Relaxed point defects in Na2BeSiO4 (Pca21)

Each is one defect in a periodic cell, named by the atoms that it adds and removes. Nearby atoms may have rearranged, and its site needn't be the most stable one. Unless it was free, the lattice is the bulk crystal's, which may come from another functional.

O in place of one Be atom (Be15Na32O65Si16, charge -2), loosely relaxed in r2SCAN:
128
Lattice="0 -9.7956 0 -9.8379 0 0 0 0 -13.8164" pbc="T T T"
Na -4.814 -4.956 -13.777
Be -2.211 -2.534 -13.673
Be -7.186 -2.384 -13.678
Na -4.687 -0.049 -13.635
O -0.954 -6.662 -13.434
O -5.701 -2.972 -13.267
O -0.717 -2.123 -13.154
O -5.936 -7.955 -13.092
O -8.269 -6.569 -12.786
O -3.336 -7.647 -12.622
O -9.261 -8.824 -12.371
O -3.211 -2.944 -12.442
Si -9.727 -7.196 -12.31
O -8.025 -2.256 -12.297
Na -7.237 -4.584 -12.162
O -0.935 -8.8 -12.063
Na -2.188 -5.087 -12.103
Na -7.155 -0.002 -12.067
Si -4.815 -7.45 -12.001
Si -4.746 -2.584 -11.993
Si -9.591 -2.606 -11.931
O -9.827 -4.218 -11.79
O -5.168 -5.888 -11.677
O -5.002 -1.019 -11.628
O -0.128 -6.6 -10.81
Na -7.23 -6.978 -10.659
O -5.088 -3.465 -10.66
O -4.894 -8.321 -10.625
Na -2.282 -7.746 -10.481
O -0.058 -1.973 -10.497
Na -9.773 -9.682 -10.363
Be -9.618 -5.029 -10.411
Na -2.261 -2.366 -10.413
Be -4.752 -5.05 -10.334
Be -4.747 -0.125 -10.267
O -3.167 -5.383 -9.978
Na -7.28 -2.365 -10.025
O -8.042 -4.803 -9.938
O -7.947 -8.836 -9.701
O -3.325 -0.543 -9.59
O -5.674 -5.516 -9.05
O -0.735 -4.609 -9.147
O -5.843 -0.538 -9.101
O -1.16 -8.931 -8.825
Na -9.571 -7.308 -8.65
Si -2.249 -5.003 -8.688
Si -7.129 -4.94 -8.603
Na -4.719 -2.411 -8.627
Si -7.195 -9.621 -8.535
Si -2.419 -9.778 -8.36
Na -4.914 -7.522 -8.45
Na -0.067 -2.528 -8.401
O -2.902 -3.709 -7.917
O -6.859 -3.495 -7.884
O -8.043 -1.063 -7.826
O -2.088 -6.222 -7.618
O -7.822 -5.965 -7.547
O -1.848 -1.265 -7.5
O -3.278 -8.779 -7.389
O -6.775 -8.547 -7.361
Na -4.79 -4.75 -7.046
Na -0.029 -0.035 -6.975
Na -0.029 -5.097 -6.934
Be -7.591 -2.384 -6.921
Be -2.595 -2.51 -6.822
Na -5.099 -0.051 -6.756
Be -2.789 -7.372 -6.708
Be -7.57 -7.318 -6.661
O -9.082 -7.884 -6.295
O -8.986 -3.062 -6.314
O -4.069 -1.973 -6.346
O -4.21 -6.713 -6.181
O -6.625 -2.003 -5.648
O -1.693 -2.978 -5.527
O -1.798 -7.661 -5.417
O -6.746 -6.977 -5.297
Na -2.713 -0.087 -5.278
Na -7.623 -9.586 -5.243
Na -2.6 -5.168 -5.161
Na -7.527 -4.757 -5.206
Si -5.11 -2.41 -5.173
Si -0.218 -7.431 -5.069
Si -0.155 -2.595 -5.108
Si -5.165 -7.229 -4.971
O -4.887 -4.002 -4.918
O -9.717 -5.857 -4.794
O -9.721 -1.007 -4.8
O -4.858 -8.814 -4.697
O -4.797 -1.566 -3.814
O -9.729 -8.327 -3.742
O -9.672 -3.411 -3.729
O -4.828 -6.368 -3.618
Be -5.07 -4.74 -3.459
Na -7.603 -2.168 -3.462
Be -0.105 -5.006 -3.431
Na -2.67 -2.569 -3.439
Be -0.222 -0.113 -3.44
Be -5.182 -0.005 -3.441
Na -2.71 -7.484 -3.242
Na -7.638 -7.262 -3.223
O -6.772 -9.683 -3.066
O -1.833 -0.419 -3.117
O -1.648 -5.37 -2.974
O -6.585 -4.275 -3.02
O -3.974 -4.17 -2.387
O -8.868 -5.457 -2.268
O -4.243 -9.398 -2.166
O -9.124 -0.542 -2.121
Si -2.65 -4.902 -1.777
Si -7.471 -4.771 -1.753
Si -2.721 -0.056 -1.796
Si -7.65 -9.748 -1.685
Na -0.108 -7.38 -1.653
Na -5.059 -7.375 -1.553
Na -0.079 -2.57 -1.596
Na -5.042 -2.304 -1.621
O -2.024 -8.559 -1.1
O -7.823 -8.248 -1.101
O -3.172 -6.196 -0.951
O -6.641 -5.885 -0.903
O -1.885 -3.837 -0.827
O -7.9 -3.486 -0.843
O -2.846 -1.337 -0.807
O -6.927 -0.951 -0.621
Be -2.383 -7.324 -0.056
Na -9.727 -4.806 -0.121
Na -0.5 -0.115 -0.113
Be -7.22 -7.175 -0.017

O in place of one Be atom (Be15Na32O65Si16, charge -4), loosely relaxed in r2SCAN:
128
Lattice="0 -9.7956 0 -9.8379 0 0 0 0 -13.8164" pbc="T T T"
Na -9.687 -9.718 -13.758
Na -9.642 -4.867 -13.791
Be -2.207 -7.416 -13.706
Be -7.199 -7.313 -13.701
Be -2.206 -2.564 -13.692
Be -7.212 -2.399 -13.686
O -5.732 -7.937 -13.25
O -0.774 -6.756 -13.196
O -5.772 -3.059 -13.177
O -0.813 -1.808 -13.227
O -3.164 -7.779 -12.428
O -3.156 -2.963 -12.417
O -8.15 -2.016 -12.403
O -8.085 -6.972 -12.346
Na -2.267 -5.095 -12.175
Na -2.296 -0.201 -12.177
Na -7.099 -9.616 -12.15
Si -4.726 -7.454 -12.052
Na -7.087 -4.799 -12.09
Si -9.657 -7.235 -11.964
Si -4.695 -2.582 -12.041
Si -9.708 -2.34 -12.013
O -4.959 -5.853 -11.812
O -0.219 -3.914 -11.786
O -4.907 -0.974 -11.825
O -0.17 -8.803 -11.693
O -5.053 -8.311 -10.705
O -5 -3.392 -10.654
O -0.242 -1.5 -10.665
O -0.145 -6.349 -10.634
Be -9.708 -9.72 -10.366
Be -4.802 -5.011 -10.388
Be -9.758 -4.721 -10.392
Na -7.099 -2.224 -10.391
Be -4.737 -0.119 -10.415
Na -2.226 -7.533 -10.26
Na -2.316 -2.573 -10.208
O -8.134 -9.527 -10.055
Na -7.268 -7.262 -10.059
O -8.224 -4.139 -10.094
O -3.192 -0.391 -9.93
O -3.321 -5.461 -9.835
O -5.982 -5.438 -9.353
O -5.792 -0.702 -9.354
O -1.015 -4.266 -9.235
O -0.86 -9.216 -9.149
Si -7.135 -9.771 -8.772
Si -7.351 -4.702 -8.82
Na -4.799 -7.28 -8.593
Si -2.373 -4.931 -8.608
Na -9.641 -2.481 -8.623
Si -2.286 -0.033 -8.624
Na -4.883 -2.465 -8.477
Na -9.823 -7.302 -8.375
O -6.701 -8.391 -8.134
O -8.307 -5.752 -8.12
O -6.87 -3.452 -7.885
O -3.167 -3.763 -7.788
O -1.903 -1.382 -7.788
O -7.885 -1.024 -7.767
O -3.01 -8.7 -7.711
O -1.956 -6.189 -7.674
Na -0.014 -0.256 -7.046
Be -2.708 -2.479 -6.851
Be -7.558 -2.385 -6.866
Be -2.794 -7.318 -6.753
Na -0.004 -4.982 -6.762
Na -5.21 -4.753 -6.788
Na -5.09 -9.358 -6.63
Na -7.468 -6.986 -6.612
O -4.266 -6.799 -6.377
O -9.072 -2.889 -6.388
O -9.361 -8.107 -6.281
O -4.071 -1.696 -6.331
O -1.784 -2.95 -5.594
O -6.618 -1.984 -5.593
O -1.938 -7.541 -5.421
Na -7.862 -9.74 -5.264
O -6.462 -8.197 -5.206
O -6.309 -5.744 -5.151
Si -0.259 -2.572 -5.16
Na -2.544 -0.07 -5.225
Si -0.363 -7.5 -5.067
Si -5.065 -2.199 -5.12
Si -5.18 -7.193 -4.976
Na -2.832 -5.2 -4.978
O -9.725 -5.967 -4.753
O -4.671 -3.728 -4.777
O -0.1 -0.976 -4.844
O -4.24 -8.626 -4.518
Be -5.527 -4.955 -4.025
Na -7.714 -6.949 -3.782
O -9.753 -3.419 -3.808
O -4.825 -1.332 -3.758
O -0.131 -8.366 -3.678
O -4.598 -6.279 -3.646
Na -7.64 -2.506 -3.616
Be -0.105 -5.03 -3.46
Be -4.869 -9.511 -3.38
Na -2.82 -2.671 -3.423
Be -0.163 -0.167 -3.418
Na -2.726 -7.492 -3.243
O -1.602 -5.36 -2.878
O -6.495 -4.294 -2.82
O -6.323 -9.103 -2.656
O -1.549 -0.715 -2.728
O -8.713 -0.593 -2.459
O -8.867 -5.463 -2.275
O -3.851 -9.223 -2.071
O -3.803 -4.086 -1.96
Na -5.195 -2.479 -1.779
Si -7.449 -9.688 -1.688
Na -5.074 -7.304 -1.705
Si -7.504 -4.807 -1.68
Na -0.094 -2.457 -1.684
Na -0.089 -7.358 -1.643
Si -2.504 -4.909 -1.596
Si -2.511 -0.138 -1.553
O -2.94 -6.272 -0.766
O -7.97 -3.528 -0.76
O -1.729 -8.783 -0.685
O -8.015 -8.466 -0.729
O -6.839 -5.946 -0.709
O -6.831 -1.059 -0.71
O -1.63 -3.893 -0.64
O -3.015 -1.391 -0.644
Na -4.847 -4.967 -0.154
Na -4.872 -0.107 -0.127

O in place of one Be atom (Be15Na32O65Si16, charge +1, atomic moments summing to 0.9 μB), loosely relaxed in r2SCAN:
128
Lattice="0 -9.7956 0 -9.8379 0 0 0 0 -13.8164" pbc="T T T"
Be -2.273 -2.534 -13.764
Be -2.257 -7.447 -13.728
Be -7.139 -7.263 -13.749
Be -7.211 -2.414 -13.7
O -0.817 -1.929 -13.263
O -5.71 -7.927 -13.224
O -0.765 -6.87 -13.197
O -5.762 -3.035 -13.202
O -8.029 -6.774 -12.456
O -3.186 -2.895 -12.452
Na -7.054 -9.741 -12.355
O -3.149 -7.787 -12.415
O -8.145 -2.083 -12.37
Na -2.322 -5.089 -12.131
Na -7.213 -4.614 -12.13
Si -4.705 -7.468 -12.01
Si -9.536 -7.104 -12.02
Si -4.731 -2.568 -12.021
Si -9.707 -2.462 -12.043
Na -2.313 -0.363 -11.991
O -9.615 -8.847 -11.807
O -0.089 -4.073 -11.8
O -4.952 -0.966 -11.755
O -5.009 -5.883 -11.718
O -4.997 -8.309 -10.638
O -0.078 -6.448 -10.611
O -5.025 -3.402 -10.643
O -0.366 -1.81 -10.633
O -9.327 -9.382 -10.502
Na -6.992 -7.015 -10.374
Be -4.748 -0.111 -10.364
Be -4.756 -5.006 -10.341
Be -9.671 -4.81 -10.336
O -7.838 -9.216 -10.226
Na -2.252 -7.482 -10.229
Na -2.408 -2.693 -10.164
Na -7.18 -2.329 -10.214
O -3.213 -5.364 -9.893
O -8.128 -4.474 -9.906
O -3.262 -0.507 -9.8
O -5.822 -0.58 -9.202
O -5.788 -5.456 -9.128
O -0.863 -4.382 -9.149
O -1.091 -8.967 -8.906
Si -7.187 -9.712 -8.677
Si -2.288 -4.973 -8.61
Si -7.199 -4.812 -8.611
Na -4.807 -7.373 -8.494
Na -9.736 -7.199 -8.47
Na -4.793 -2.454 -8.524
Na -9.826 -2.402 -8.515
Si -2.398 -0.046 -8.503
O -8.064 -1.026 -7.912
O -6.892 -8.379 -7.83
O -6.817 -3.452 -7.79
O -1.943 -6.272 -7.693
O -3.019 -3.797 -7.747
O -1.894 -1.341 -7.656
O -3.201 -8.761 -7.571
O -7.944 -5.892 -7.643
Na -0.077 -4.967 -6.899
Na -4.949 -4.751 -6.95
Be -7.594 -2.35 -6.877
Na -0.067 -0.076 -6.932
Na -5.105 -9.718 -6.829
Be -2.693 -7.397 -6.758
Be -7.599 -7.264 -6.809
Be -2.644 -2.499 -6.792
O -9.014 -7.924 -6.322
O -4.101 -6.705 -6.256
O -9 -2.995 -6.34
O -4.08 -1.858 -6.297
O -6.647 -1.888 -5.623
O -1.724 -7.772 -5.497
O -6.667 -6.984 -5.515
O -1.716 -2.9 -5.511
Na -2.671 -5.068 -5.164
Na -7.577 -4.743 -5.21
Na -2.656 -0.158 -5.223
Na -7.631 -9.532 -5.062
Si -0.166 -7.466 -5.101
Si -5.11 -7.216 -5.077
Si -0.163 -2.566 -5.112
Si -5.13 -2.298 -5.125
O -4.794 -8.792 -4.784
O -9.712 -5.884 -4.818
O -4.905 -3.893 -4.842
O -9.713 -0.985 -4.818
O -9.659 -8.332 -3.754
O -9.672 -3.434 -3.765
O -4.846 -6.353 -3.718
O -4.845 -1.472 -3.742
Be -0.139 -5.029 -3.453
Be -5.057 -9.661 -3.425
Na -2.714 -7.524 -3.384
Be -5.103 -4.752 -3.446
Na -2.717 -2.597 -3.358
Na -7.607 -2.26 -3.411
Be -0.129 -0.129 -3.448
Na -7.572 -7.15 -3.321
O -1.689 -5.405 -2.992
O -6.63 -4.358 -2.975
O -1.662 -0.494 -2.981
O -6.578 -9.276 -2.907
O -3.995 -9.209 -2.256
O -4.028 -4.321 -2.271
O -8.913 -0.589 -2.252
O -8.944 -5.488 -2.248
Si -7.537 -9.721 -1.674
Na -0.108 -7.423 -1.656
Si -2.632 -4.977 -1.736
Si -7.547 -4.826 -1.718
Na -0.116 -2.51 -1.671
Si -2.607 -0.08 -1.725
Na -5.01 -7.31 -1.634
Na -5.069 -2.425 -1.63
O -6.76 -5.981 -0.872
O -1.857 -8.755 -0.804
O -7.957 -8.434 -0.751
O -2.992 -6.272 -0.798
O -1.876 -3.842 -0.846
O -7.957 -3.549 -0.784
O -3.024 -1.392 -0.846
O -6.811 -1.053 -0.736
Na -9.803 -9.78 -0.094
Na -9.825 -4.844 -0.125
Na -4.801 -0.09 -0.069
Na -4.876 -5.002 -0.031

O in place of one Be atom (Be15Na32O65Si16, charge -1, atomic moments summing to 0.8 μB), loosely relaxed in r2SCAN:
128
Lattice="0 -9.7956 0 -9.8379 0 0 0 0 -13.8164" pbc="T T T"
Be -2.227 -2.546 -13.697
Be -7.184 -2.402 -13.674
Na -4.687 -0.09 -13.667
O -0.903 -6.675 -13.369
O -5.711 -3.002 -13.256
O -5.85 -7.967 -13.153
O -0.709 -2.168 -13.202
O -3.275 -7.567 -12.594
O -8.15 -6.719 -12.629
O -3.214 -2.96 -12.457
O -8.039 -2.208 -12.305
O -9.692 -8.754 -12.202
Si -9.667 -7.004 -12.224
Na -7.225 -4.604 -12.162
Na -7.119 -9.753 -12.076
Na -2.237 -5.084 -12.073
Si -4.778 -7.442 -12.02
Si -9.594 -2.641 -11.968
Si -4.745 -2.592 -11.997
O -1.141 -9.133 -11.873
O -9.765 -4.272 -11.85
O -5.175 -5.888 -11.695
O -5 -1.022 -11.648
O -0.198 -6.56 -10.738
O -5.085 -3.459 -10.654
O -4.885 -8.313 -10.647
Na -7.07 -6.946 -10.537
O -0.111 -2.068 -10.527
Na -2.349 -7.667 -10.411
Be -9.636 -4.964 -10.372
Na -2.3 -2.394 -10.398
Be -4.769 -5.041 -10.337
Be -4.735 -0.126 -10.29
Na -9.671 -0.057 -10.191
O -3.198 -5.381 -9.959
Na -7.236 -2.375 -10.045
O -8.07 -4.766 -9.92
O -7.901 -8.829 -9.804
O -3.323 -0.543 -9.611
O -0.777 -4.557 -9.152
O -5.708 -5.518 -9.066
O -5.828 -0.538 -9.127
O -1.159 -8.922 -8.884
Si -2.272 -4.996 -8.674
Si -7.179 -9.603 -8.598
Na -9.59 -7.29 -8.618
Si -7.145 -4.912 -8.59
Na -4.724 -2.408 -8.603
Si -2.415 -9.778 -8.388
Na -4.879 -7.496 -8.437
Na -0.074 -2.535 -8.407
O -2.931 -3.725 -7.872
O -6.842 -3.471 -7.882
O -8.066 -1.038 -7.915
O -2.061 -6.231 -7.635
O -7.835 -5.943 -7.541
O -1.843 -1.267 -7.535
O -3.257 -8.777 -7.408
O -6.782 -8.528 -7.424
Na -4.829 -4.743 -7.035
Na -0.03 -5.086 -6.926
Be -7.591 -2.346 -6.947
Na -0.028 -0.061 -6.946
Be -2.599 -2.499 -6.812
Na -5.103 -0.025 -6.768
Be -2.768 -7.372 -6.714
Be -7.571 -7.312 -6.682
O -9.079 -7.892 -6.32
O -8.976 -3.037 -6.337
O -4.053 -1.933 -6.31
O -4.194 -6.705 -6.198
O -6.624 -1.917 -5.688
O -1.686 -2.966 -5.53
O -1.783 -7.671 -5.425
O -6.748 -6.995 -5.317
Na -2.705 -0.082 -5.274
Na -7.594 -9.529 -5.204
Na -2.624 -5.134 -5.183
Na -7.539 -4.762 -5.209
Si -5.132 -2.368 -5.169
Si -0.202 -7.438 -5.083
Si -0.144 -2.592 -5.122
Si -5.163 -7.223 -4.997
O -4.947 -3.967 -4.923
O -9.695 -5.867 -4.803
O -9.705 -1.006 -4.815
O -4.832 -8.801 -4.71
O -9.693 -8.333 -3.756
O -9.646 -3.419 -3.753
O -4.849 -1.539 -3.789
O -4.844 -6.359 -3.643
Be -0.109 -5.009 -3.459
Be -5.102 -4.736 -3.474
Na -2.704 -2.539 -3.451
Na -7.58 -2.17 -3.471
Be -0.186 -0.121 -3.462
Be -5.148 -9.751 -3.428
Na -2.734 -7.499 -3.293
Na -7.63 -7.25 -3.213
O -1.781 -0.409 -3.09
O -6.719 -9.528 -3.001
O -1.662 -5.359 -3.02
O -6.612 -4.3 -2.997
O -4 -4.19 -2.402
O -8.907 -5.467 -2.255
O -4.168 -9.34 -2.18
O -9.06 -0.588 -2.174
Si -2.663 -4.912 -1.818
Si -2.677 -0.054 -1.774
Si -7.629 -9.755 -1.666
Na -0.132 -7.385 -1.681
Si -7.504 -4.796 -1.739
Na -0.088 -2.576 -1.653
Na -5.043 -7.365 -1.582
Na -5.037 -2.335 -1.616
O -1.954 -8.608 -1
O -7.944 -8.327 -0.953
O -3.129 -6.226 -0.983
O -6.695 -5.945 -0.901
O -1.916 -3.836 -0.869
O -7.919 -3.527 -0.801
O -2.862 -1.349 -0.816
O -6.888 -0.995 -0.65
Na -9.822 -4.743 -0.205
Na -0.342 -0.173 -0.165
Be -2.363 -7.323 -0.053
Be -7.181 -7.244 0.001
Na -4.821 -4.971 -0.005

O in place of one Be atom (Be15Na32O65Si16, charge -3, atomic moments summing to 0.9 μB), loosely relaxed in r2SCAN:
128
Lattice="0 -9.7956 0 -9.8379 0 0 0 0 -13.8164" pbc="T T T"
Na -9.659 -4.835 -13.798
Na -9.698 -9.694 -13.745
Be -2.212 -7.411 -13.705
Be -7.196 -7.312 -13.7
Be -2.226 -2.549 -13.704
Be -7.212 -2.392 -13.697
O -5.728 -7.93 -13.257
O -0.776 -6.75 -13.201
O -5.785 -3.061 -13.169
O -0.838 -1.791 -13.232
O -3.166 -7.779 -12.43
O -8.081 -6.972 -12.352
O -3.166 -2.956 -12.434
O -8.166 -1.99 -12.433
Na -2.271 -5.089 -12.154
Na -2.308 -0.195 -12.168
Na -7.1 -9.599 -12.126
Na -7.087 -4.803 -12.086
Si -4.727 -7.456 -12.049
Si -9.654 -7.223 -11.967
Si -4.702 -2.584 -12.04
Si -9.72 -2.319 -12.022
O -4.956 -5.857 -11.791
O -0.225 -3.894 -11.781
O -4.912 -0.977 -11.823
O -0.177 -8.787 -11.683
O -5.063 -8.32 -10.709
O -0.235 -1.482 -10.666
O -0.14 -6.332 -10.638
O -4.982 -3.394 -10.647
Be -9.71 -9.702 -10.359
Be -4.796 -5.01 -10.373
Be -9.757 -4.708 -10.391
Na -7.1 -2.22 -10.424
Be -4.744 -0.125 -10.415
Na -2.207 -7.539 -10.284
Na -2.305 -2.579 -10.219
O -8.22 -4.133 -10.091
O -8.143 -9.485 -10.023
Na -7.256 -7.254 -10.046
O -3.198 -0.394 -9.923
O -3.318 -5.484 -9.799
O -5.801 -0.713 -9.351
O -5.973 -5.423 -9.325
O -1.012 -4.269 -9.22
O -0.866 -9.209 -9.139
Si -7.133 -9.769 -8.761
Si -7.353 -4.69 -8.813
Na -4.769 -7.262 -8.634
Si -2.361 -4.939 -8.584
Na -9.641 -2.473 -8.626
Si -2.289 -0.033 -8.622
Na -4.877 -2.477 -8.489
Na -9.82 -7.293 -8.381
O -6.659 -8.403 -8.109
O -8.293 -5.756 -8.112
O -6.879 -3.442 -7.869
O -3.162 -3.777 -7.758
O -1.916 -1.377 -7.774
O -3.014 -8.694 -7.71
O -7.882 -1.001 -7.734
O -1.925 -6.185 -7.63
Na -0.024 -0.248 -7.045
Be -7.569 -2.376 -6.856
Na -5.038 -9.406 -6.769
Be -2.756 -7.336 -6.763
Na -9.822 -4.976 -6.761
Na -5.211 -4.745 -6.826
Be -2.713 -2.483 -6.843
Na -7.462 -7.01 -6.64
O -4.228 -6.777 -6.391
O -9.082 -2.884 -6.384
O -4.087 -1.704 -6.318
O -9.309 -8.114 -6.239
O -1.795 -2.926 -5.572
O -6.636 -1.977 -5.568
O -1.945 -7.643 -5.399
Na -7.852 -9.779 -5.28
O -6.338 -8.231 -5.23
O -6.312 -5.816 -5.151
Si -0.261 -2.563 -5.151
Na -2.548 -0.142 -5.215
Si -5.083 -2.21 -5.114
Si -0.361 -7.52 -5.048
Si -5.129 -7.086 -5.017
Na -2.768 -5.148 -5.002
O -9.768 -5.971 -4.76
O -4.707 -3.75 -4.797
O -0.093 -0.965 -4.843
O -4.407 -8.675 -4.595
Be -5.51 -4.938 -3.997
O -9.757 -3.418 -3.805
O -0.102 -8.357 -3.651
Na -7.73 -6.987 -3.715
O -4.544 -6.285 -3.671
O -4.827 -1.355 -3.741
Na -7.651 -2.514 -3.58
Be -0.12 -5.028 -3.457
Na -2.81 -2.671 -3.392
Be -0.158 -0.166 -3.414
Be -4.923 -9.567 -3.335
Na -2.671 -7.467 -3.197
O -1.613 -5.359 -2.882
O -6.508 -4.336 -2.848
O -1.56 -0.702 -2.757
O -6.359 -9.098 -2.697
O -8.724 -0.603 -2.452
O -8.876 -5.47 -2.282
O -3.85 -9.202 -2.15
O -3.837 -4.119 -1.984
Si -7.46 -9.696 -1.69
Na -5.055 -7.279 -1.689
Si -7.511 -4.819 -1.686
Na -5.193 -2.494 -1.743
Na -0.101 -2.45 -1.68
Na -0.083 -7.351 -1.611
Si -2.521 -4.909 -1.604
Si -2.522 -0.131 -1.583
O -2.945 -6.276 -0.777
O -7.959 -3.521 -0.79
O -1.755 -8.777 -0.709
O -8.009 -8.468 -0.737
O -6.832 -5.953 -0.724
O -1.66 -3.874 -0.662
O -3.045 -1.384 -0.686
O -6.806 -1.059 -0.736
Na -4.842 -4.97 -0.121
Na -4.864 -0.095 -0.119

O in place of one Si atom (Be16Na32O65Si15, charge +2), loosely relaxed in r2SCAN:
128
Lattice="0 -9.7956 0 -9.8379 0 0 0 0 -13.8164" pbc="T T T"
Na -9.831 -4.857 -13.765
Be -2.328 -7.404 -13.712
Be -2.254 -2.506 -13.683
Be -7.067 -2.375 -13.696
Be -7.318 -7.438 -13.648
O -5.815 -7.826 -13.305
O -5.679 -3.034 -13.266
O -0.918 -6.755 -13.178
O -0.813 -1.865 -13.206
O -3.284 -7.786 -12.456
O -8.188 -6.906 -12.466
O -8.084 -2.103 -12.488
O -3.163 -2.865 -12.381
Na -7.247 -4.669 -12.066
Na -2.315 -0.175 -12.116
Na -7.175 -9.662 -11.958
Si -4.82 -7.443 -12.032
Si -9.733 -7.227 -11.991
Na -2.262 -5.05 -12.015
Si -4.725 -2.572 -12.004
Si -9.644 -2.35 -12.013
O -0.163 -8.811 -11.718
O -5.098 -5.867 -11.729
O -0.103 -3.923 -11.708
O -5.035 -0.988 -11.747
O -5.182 -8.335 -10.718
O -5.09 -3.425 -10.661
O -0.037 -1.476 -10.656
O -0.149 -6.375 -10.626
Be -4.809 -0.121 -10.369
Be -9.697 -9.659 -10.343
Na -2.249 -7.546 -10.277
Na -7.209 -7.114 -10.268
Be -4.812 -5.026 -10.349
Be -9.715 -4.772 -10.326
Na -2.198 -2.564 -10.255
Na -7.186 -2.309 -10.203
O -8.172 -9.225 -9.882
O -3.274 -5.428 -9.875
O -3.258 -0.431 -9.872
O -8.18 -4.419 -9.823
O -0.943 -4.294 -9.176
O -5.845 -0.586 -9.187
O -0.903 -9.236 -9.143
O -5.836 -5.48 -9.146
Si -7.233 -9.711 -8.644
Na -4.808 -7.406 -8.581
Si -2.321 -4.976 -8.636
Si -7.215 -4.824 -8.581
Na -4.803 -2.49 -8.558
Si -2.304 -0.068 -8.601
Na -9.705 -7.326 -8.529
Na -9.753 -2.404 -8.54
O -8.013 -1.082 -7.809
O -3.023 -8.744 -7.655
O -6.807 -8.441 -7.707
O -1.882 -6.26 -7.72
O -3.076 -3.856 -7.716
O -6.798 -3.519 -7.68
O -1.93 -1.393 -7.715
O -7.938 -5.948 -7.639
Na -4.983 -9.708 -6.969
Na -0.067 -4.98 -6.99
Na -4.959 -4.825 -6.994
Na -0.024 -0.097 -6.967
Be -7.6 -2.332 -6.857
Be -2.638 -7.394 -6.821
Be -7.547 -7.317 -6.797
Be -2.644 -2.561 -6.823
O -9 -7.927 -6.288
O -4.082 -6.754 -6.315
O -9 -3.026 -6.298
O -4.098 -1.942 -6.257
O -6.699 -1.804 -5.576
O -1.712 -7.663 -5.474
O -6.62 -6.979 -5.468
Na -7.613 -4.817 -5.487
O -1.725 -2.975 -5.527
Na -2.429 -5.245 -5.273
Na -2.576 -0.125 -5.272
Na -7.604 -9.504 -5.104
Si -0.141 -7.448 -5.076
Si -5.055 -7.281 -5.117
Si -0.19 -2.566 -5.118
Si -5.204 -2.157 -5.117
O -5.158 -3.871 -4.86
O -9.821 -0.972 -4.851
O -4.749 -8.854 -4.817
O -9.63 -5.861 -4.769
O -6.177 -4.14 -3.76
O -9.678 -8.306 -3.716
O -4.678 -6.431 -3.746
O -9.708 -3.398 -3.725
O -4.842 -1.484 -3.703
Be -0.132 -4.944 -3.506
Be -0.153 -0.124 -3.451
Be -5.052 -9.653 -3.411
Be -4.839 -4.945 -3.404
Na -2.655 -2.521 -3.4
Na -7.638 -2.327 -3.401
Na -2.613 -7.59 -3.308
Na -7.584 -7.093 -3.301
O -1.686 -0.456 -2.959
O -6.576 -9.228 -2.934
O -1.492 -5.483 -2.845
O -3.864 -4.302 -2.404
O -8.912 -0.631 -2.319
O -4.022 -9.238 -2.225
O -8.846 -5.435 -2.033
Si -7.545 -9.76 -1.74
Si -2.539 -4.985 -1.69
Si -2.621 -0.073 -1.683
Na -5.031 -7.371 -1.64
Na -0.146 -7.409 -1.582
O -7.616 -4.81 -1.61
Na -0.137 -2.481 -1.587
Na -4.937 -2.407 -1.626
O -6.817 -5.804 -0.969
O -6.788 -1.137 -0.877
O -1.892 -8.723 -0.785
O -7.994 -8.484 -0.804
O -3.08 -6.269 -0.85
O -1.872 -3.845 -0.761
O -3.009 -1.383 -0.796
O -8.044 -3.72 -0.584
Na -9.816 -9.694 -0.002
Na -4.842 -5.015 -0.003
Na -4.886 -0.083 -0.021
